Relaxed crystal structures

Li11TiSb5 (Cm), relaxed in r2SCAN:
{"group": "Cm", "cell": {"a": 15.204, "b": 4.56, "c": 11.329, "beta": 118.01}, "sites": [["Li", "2a", 0, 0, 0], ["Li", "2a", -0.0033, 0, 0.247], ["Li", "2a", 0.0019, 0, 0.7472], ["Li", "2a", 0.1913, 0, 0.0185], ["Li", "2a", 0.3861, 0, 0.8414], ["Li", "2a", 0.4127, 0, 0.3524], ["Li", "2a", 0.592, 0, 0.6601], ["Li", "2a", 0.592, 0, 0.1678], ["Li", "2a", 0.7805, 0, 0.9301], ["Li", "2a", 0.7857, 0, 0.1736], ["Li", "2a", 0.8097, 0, 0.4511], ["Ti", "2a", 0.1932, 0, 0.5366], ["Sb", "2a", 0.0091, 0, 0.4988], ["Sb", "2a", 0.203, 0, 0.3065], ["Sb", "2a", 0.39, 0, 0.0918], ["Sb", "2a", 0.5867, 0, 0.9107], ["Sb", "2a", 0.7854, 0, 0.6776]]}

Li11ZrSb5 (Cm), relaxed in r2SCAN:
{"group": "Cm", "cell": {"a": 15.396, "b": 4.61, "c": 11.441, "beta": 118.21}, "sites": [["Li", "2a", 0, 0, 0], ["Li", "2a", -0.0119, 0, 0.2419], ["Li", "2a", -0.0003, 0, 0.7475], ["Li", "2a", 0.1881, 0, 0.0153], ["Li", "2a", 0.3862, 0, 0.8463], ["Li", "2a", 0.4066, 0, 0.348], ["Li", "2a", 0.585, 0, 0.6586], ["Li", "2a", 0.5853, 0, 0.1644], ["Li", "2a", 0.7781, 0, 0.9322], ["Li", "2a", 0.7776, 0, 0.1704], ["Li", "2a", 0.8026, 0, 0.447], ["Zr", "2a", 0.1873, 0, 0.535], ["Sb", "2a", -0.003, 0, 0.4948], ["Sb", "2a", 0.1965, 0, 0.2965], ["Sb", "2a", 0.3855, 0, 0.0903], ["Sb", "2a", 0.5838, 0, 0.9096], ["Sb", "2a", 0.7873, 0, 0.6855]]}

Li11TiBi5 (Cm), relaxed in r2SCAN:
{"group": "Cm", "cell": {"a": 15.531, "b": 4.659, "c": 11.574, "beta": 117.9}, "sites": [["Li", "2a", 0, 0, 0], ["Li", "2a", -0.001, 0, 0.2487], ["Li", "2a", 0.0036, 0, 0.7483], ["Li", "2a", 0.1924, 0, 0.0209], ["Li", "2a", 0.3867, 0, 0.841], ["Li", "2a", 0.4143, 0, 0.3529], ["Li", "2a", 0.5939, 0, 0.6604], ["Li", "2a", 0.5935, 0, 0.1676], ["Li", "2a", 0.7814, 0, 0.9309], ["Li", "2a", 0.7883, 0, 0.1758], ["Li", "2a", 0.8111, 0, 0.452], ["Ti", "2a", 0.1947, 0, 0.5377], ["Bi", "2a", 0.0102, 0, 0.4997], ["Bi", "2a", 0.2047, 0, 0.3067], ["Bi", "2a", 0.3915, 0, 0.0922], ["Bi", "2a", 0.5875, 0, 0.9106], ["Bi", "2a", 0.7872, 0, 0.6787]]}

Li11ZrAs5 (Cm), relaxed in r2SCAN:
{"group": "Cm", "cell": {"a": 14.609, "b": 4.297, "c": 10.799, "beta": 119.23}, "sites": [["Li", "2a", 0, 0, 0], ["Li", "2a", -0.088, 0, 0.2067], ["Li", "2a", -0.0836, 0, 0.708], ["Li", "2a", 0.1244, 0, -0.108], ["Li", "2a", 0.333, 0, 0.8344], ["Li", "2a", 0.3377, 0, 0.3206], ["Li", "2a", 0.5146, 0, 0.6302], ["Li", "2a", 0.5151, 0, 0.1623], ["Li", "2a", 0.7407, 0, 0.9163], ["Li", "2a", 0.6926, 0, 0.1177], ["Li", "2a", 0.7377, 0, 0.419], ["Zr", "2a", 0.1184, 0, 0.5103], ["As", "2a", -0.0685, 0, 0.4692], ["As", "2a", 0.1276, 0, 0.2773], ["As", "2a", 0.3164, 0, 0.0659], ["As", "2a", 0.5212, 0, 0.8755], ["As", "2a", 0.7176, 0, 0.6575]]}

Li11TiAs5 (Cm), relaxed in r2SCAN:
{"group": "Cm", "cell": {"a": 14.363, "b": 4.25, "c": 10.64, "beta": 118.86}, "sites": [["Li", "2a", 0, 0, 0], ["Li", "2a", -0.0778, 0, 0.2112], ["Li", "2a", -0.0782, 0, 0.7069], ["Li", "2a", 0.1295, 0, -0.108], ["Li", "2a", 0.3346, 0, 0.8263], ["Li", "2a", 0.3458, 0, 0.3234], ["Li", "2a", 0.5265, 0, 0.6305], ["Li", "2a", 0.5239, 0, 0.1651], ["Li", "2a", 0.7456, 0, 0.9124], ["Li", "2a", 0.7011, 0, 0.1187], ["Li", "2a", 0.7445, 0, 0.422], ["Ti", "2a", 0.1255, 0, 0.5097], ["As", "2a", -0.0544, 0, 0.4714], ["As", "2a", 0.1349, 0, 0.2853], ["As", "2a", 0.3235, 0, 0.0656], ["As", "2a", 0.5265, 0, 0.8759], ["As", "2a", 0.7172, 0, 0.6465]]}

Li11TiP5 (Cm), relaxed in PBEsol:
{"group": "Cm", "cell": {"a": 13.836, "b": 4.095, "c": 10.234, "beta": 118.82}, "sites": [["Li", "2a", 0, 0, 0], ["Li", "2a", -0.0822, 0, 0.7056], ["Li", "2a", -0.0014, 0, 0.4951], ["Li", "2a", 0.175, 0, 0.2836], ["Li", "2a", 0.2204, 0, 0.587], ["Li", "2a", 0.1729, 0, 0.7929], ["Li", "2a", 0.3964, 0, 0.5367], ["Li", "2a", 0.3941, 0, 0.0761], ["Li", "2a", 0.5744, 0, 0.3818], ["Li", "2a", 0.5854, 0, 0.8803], ["Li", "2a", 0.7913, 0, 0.8237], ["Ti", "2a", 0.7942, 0, 0.1959], ["P", "2a", 0.2037, 0, 0.0596], ["P", "2a", 0.3936, 0, 0.831], ["P", "2a", 0.5975, 0, 0.6405], ["P", "2a", 0.7847, 0, 0.4201], ["P", "2a", 0.9738, 0, 0.2341]]}
